Computed properties of AgGa3As2Se2 (P-4m2)

This crystal was modelled from AgAl3As2Se2 (P-4m2; itself a constructed crystal) by replacing Al by Ga.

How was it computed?
r2SCAN: meta-GGA DFT (VASP), gave the structure
HSE06: hybrid DFT (VASP), at the r2SCAN geometry
PBEsol: plane-wave DFT (VASP), relaxed for itself

Computing times, on virtual CPUs of a shared Intel Xeon server
Method | k-points | One run
r2SCAN (VASP) | 7×7×2 | 3.8 min on 1 CPU
PBEsol (VASP) | 7×7×2 | 91 s on 1 CPU
MS0 (VASP) | 7×7×2 | 3.5 min on 1 CPU
HSE06 (VASP) | 4×4×1 | 2.1 min on 4 CPUs
r2SCAN0 (VASP) | 4×4×1 | 2.4 min on 4 CPUs
One run is the wall time to compute the 8-atom cell from scratch, at fixed geometry with those k-points, plus any analysis of its bands, orbitals and charges, which differs between methods.

The thermal expansion is from quasi-harmonic theory to first order, for the perfect crystal. Against 74 measured crystals, r2SCAN's mean coefficient was typically 10% off, and one time in ten 30% or more. PBEsol's was no worse, at 9% and 21%. The phonons were computed in supercells, with k-meshes of their own. The learned potential's expansion is only a rough guide: typically 10% off PBEsol's, and at times a third or more.

Where are the atoms?
{"space_group": "P-4m2 (No. 115)", "abc_angstrom": [3.993, 3.993, 11.967], "angles": [90, 90, 90], "sites": [["Ga", "1d", 0, 0, 0.5], ["Ga", "2f", 0.5, 0.5, 0.2636], ["As", "2g", 0, 0.5, 0.3814], ["Se", "2g", 0.5, 0, 0.1447], ["Ag", "1a", 0, 0, 0]]}

What does the calculation predict?
Property | r2SCAN | HSE06 | PBEsol
Band gap (eV) | 0.42 | 0.99 | 0.00
Formation energy (eV/atom) | −0.482 | n/a | −0.347
Volume per atom (Å³) | 23.85 | n/a | 23.57
Mean linear thermal expansion coefficient at 300 K (10⁻⁶/K) | 6.63 | n/a | 5.77

In r2SCAN the valence edge is mainly Se p, As p and Ag d; the conduction edge is mainly Ga s and As s. r2SCAN0 typically makes a semiconductor's gap 0.7 eV too wide. The hybrid r2SCAN0 in the program VASP disagrees on the band gap, giving 1.81 eV.

What is known of its stability?
At 0 K, r2SCAN finds no imaginary vibration at the zone centre.